Relaxed structures from a DFT study of gaseous CuCl(py); name: chloro(pyridine)copper

They can include metastable forms and fragments. An ion may have rearranged or come apart. Learned potentials proposed many of the starting structures.

The neutral form of CuCl(py) (5 C, 1 Cl, 1 Cu, 5 H and 1 N atoms, singlet), relaxed in ωB97X-D3(BJ):
13
pbc="F F F"
Cu 0.353 -2.731 0.576
Cl 0.615 -4.762 1.006
C 0.642 0.077 0.979
C 0.492 1.437 0.73
C -0.238 1.838 -0.388
C -0.788 0.86 -1.215
C -0.59 -0.478 -0.894
N 0.112 -0.864 0.183
H 1.205 -0.285 1.843
H 0.943 2.164 1.408
H -0.375 2.899 -0.612
H -1.367 1.124 -2.103
H -1.003 -1.279 -1.512

The cation of CuCl(py) (5 C, 1 Cl, 1 Cu, 5 H and 1 N atoms, charge +1, doublet), relaxed in ωB97X-D3(BJ):
13
pbc="F F F"
Cu 2.731 -0.578 0.261
Cl 4.49 -1.06 1.175
C 0.448 1.091 0.15
C -0.888 1.42 -0.023
C -1.804 0.399 -0.284
C -1.352 -0.92 -0.363
C -0.001 -1.175 -0.18
N 0.881 -0.184 0.065
H 1.199 1.856 0.362
H -1.201 2.463 0.05
H -2.864 0.629 -0.423
H -2.036 -1.748 -0.561
H 0.397 -2.192 -0.228

The anion of CuCl(py) (5 C, 1 Cl, 1 Cu, 5 H and 1 N atoms, charge -1, doublet), relaxed in ωB97X-D3(BJ):
13
pbc="F F F"
Cu 0.358 -2.745 0.579
Cl 0.628 -4.818 1.014
C 0.657 0.093 0.986
C 0.504 1.433 0.733
C -0.244 1.884 -0.398
C -0.801 0.852 -1.215
C -0.61 -0.471 -0.905
N 0.117 -0.912 0.194
H 1.231 -0.249 1.852
H 0.97 2.149 1.419
H -0.381 2.944 -0.623
H -1.393 1.098 -2.104
H -1.037 -1.259 -1.531

The neutral form of Cu(py) (5 C, 1 Cu, 5 H and 1 N atoms, doublet), relaxed in ωB97X-D3(BJ):
12
pbc="F F F"
Cu -0.715 -3.041 1.195
C 0.853 -0.949 -0.224
C 1.189 0.294 -0.736
C 0.318 1.355 -0.533
C -0.854 1.132 0.175
C -1.11 -0.143 0.653
N -0.274 -1.166 0.458
H 1.501 -1.809 -0.357
H 2.116 0.421 -1.283
H 0.551 2.342 -0.919
H -1.563 1.931 0.359
H -2.012 -0.367 1.212

The cation of Cu(py) (5 C, 1 Cu, 5 H and 1 N atoms, charge +1, singlet), relaxed in ωB97X-D3(BJ):
12
pbc="F F F"
Cu -0.679 -2.926 1.143
C 0.862 -0.96 -0.226
C 1.187 0.283 -0.732
C 0.311 1.341 -0.524
C -0.861 1.117 0.185
C -1.119 -0.153 0.663
N -0.274 -1.18 0.461
H 1.519 -1.809 -0.37
H 2.111 0.413 -1.28
H 0.54 2.328 -0.911
H -1.572 1.912 0.369
H -2.024 -0.366 1.221

The anion of Cu(py) (5 C, 1 Cu, 5 H and 1 N atoms, charge -1, singlet), relaxed in ωB97X-D3(BJ):
12
pbc="F F F"
Cu 3.272 2.85 0.941
C 0.416 -1.451 -0.512
C 0.984 -0.252 -0.105
C 0.145 0.786 0.27
C -1.226 0.574 0.219
C -1.694 -0.664 -0.203
N -0.9 -1.672 -0.567
H 1.049 -2.284 -0.811
H 2.06 -0.11 -0.072
H 0.582 1.729 0.591
H -1.926 1.353 0.502
H -2.763 -0.859 -0.253
